Relaxed crystal structures

Mo3OS5 (Cm), relaxed in r2SCAN:
{"group": "Cm", "cell": {"a": 5.394, "b": 9.339, "c": 6.741, "beta": 104.67}, "sites": [["Mo", "2a", 0.315, 0, 0], ["Mo", "4b", 0.8314, 0.1611, -0.0007], ["O", "2a", 0.0455, 0, 0.1671], ["S", "4b", 0.0697, 0.3331, 0.2427], ["S", "2a", 0.9129, 0, 0.7456], ["S", "4b", 0.9176, 0.3335, 0.7634]]}

Mo3OS5 (Cmc21), relaxed in r2SCAN:
{"group": "Cmc2_1", "cell": {"a": 9.338, "b": 5.393, "c": 13.043}, "sites": [["Mo", "4a", 0, 0.6634, 0.25], ["Mo", "8b", 0.1611, 0.18, 0.2497], ["O", "4a", 0, 0.341, 0.3336], ["S", "8b", 0.3332, 0.3413, 0.3714], ["S", "4a", 0, 0.3417, 0.1228], ["S", "8b", 0.3335, 0.3409, 0.1317]]}

Mo2OS3 (R3m), relaxed in r2SCAN:
{"group": "R3m", "cell": {"a": 6.169, "c": 19.32}, "sites": [["Mo", "9b", 0.1577, 0.8423, 0], ["Mo", "3a", 0, 0, 0.6664], ["O", "3a", 0, 0, 0.061], ["O", "3a", 0, 0, 0.939], ["S", "9b", 0.4984, 0.5016, 0.0812], ["S", "9b", 0.4978, 0.5022, 0.9187]]}

Mo2OS3 (Cm), relaxed in r2SCAN:
{"group": "Cm", "cell": {"a": 10.652, "b": 6.142, "c": 6.755, "beta": 103.81}, "sites": [["Mo", "2a", 0.161, 0, 0], ["Mo", "2a", 0.6616, 0, 0.0037], ["Mo", "4b", 0.4202, 0.25, 0.0014], ["O", "2a", 0.0214, 0, 0.1668], ["O", "2a", 0.4715, 0, 0.8362], ["S", "2a", 0.9605, 0, 0.7469], ["S", "2a", 0.5371, 0, 0.2562], ["S", "4b", 0.287, 0.2527, 0.2418], ["S", "4b", 0.214, 0.247, 0.7615]]}

Mo5O2S8 (Cmcm), relaxed in r2SCAN:
{"group": "Cmcm", "cell": {"a": 15.526, "b": 5.375, "c": 12.983}, "sites": [["Mo", "4c", 0, 0.6377, 0.25], ["Mo", "8g", 0.0927, 0.1662, 0.25], ["Mo", "8g", 0.2001, 0.6574, 0.25], ["O", "8f", 0, 0.3248, 0.3408], ["S", "16h", 0.1963, 0.3212, 0.3708], ["S", "16h", 0.4028, 0.3253, 0.3703]]}

Mo3O2S4 (Cm), relaxed in r2SCAN:
{"group": "Cm", "cell": {"a": 5.284, "b": 9.158, "c": 6.763, "beta": 108.06}, "sites": [["Mo", "2a", 0.3143, 0, 0], ["Mo", "4b", 0.842, 0.1575, 0.0001], ["O", "2a", 0.0724, 0, 0.1842], ["O", "2a", 0.9262, 0, 0.8159], ["S", "4b", 0.0967, 0.3337, 0.2453], ["S", "4b", 0.9021, 0.3336, 0.7548]]}

PbCu2O4 (I41/a), relaxed in r2SCAN:
{"group": "I4_1/a", "origin": 2, "cell": {"a": 5.94, "c": 9.466}, "sites": [["Pb", "4b", 0, 0.25, 0.625], ["Cu", "8c", 0, 0, 0], ["O", "16f", 0.1283, 0.9881, 0.1785]]}

Cu2CdO4 (P2/c), relaxed in r2SCAN:
{"group": "P2/c", "cell": {"a": 5.96, "b": 5.361, "c": 6.117, "beta": 118}, "sites": [["Cd", "2f", 0.5, 0.3214, 0.25], ["Cu", "2e", 0, 0.133, 0.25], ["Cu", "2e", 0, 0.6347, 0.25], ["O", "4g", 0.7789, 0.1185, 0.5924], ["O", "4g", 0.7708, 0.6133, 0.5926]]}

Cu2CdO4 (I41/amd), relaxed in r2SCAN:
{"group": "I4_1/amd", "origin": 2, "cell": {"a": 5.452, "c": 11.532}, "sites": [["Cd", "4a", 0, 0.75, 0.125], ["Cu", "8d", 0, 0, 0.5], ["O", "16h", 0, 0.4721, 0.261]]}

Cu2CdO4 (Fddd), relaxed in r2SCAN:
{"group": "Fddd", "origin": 2, "cell": {"a": 8.475, "b": 6.749, "c": 11.636}, "sites": [["Cd", "8a", 0.125, 0.125, 0.125], ["Cu", "16d", 0.5, 0.5, 0.5], ["O", "32h", 0.2857, 0.233, 0.2611]]}
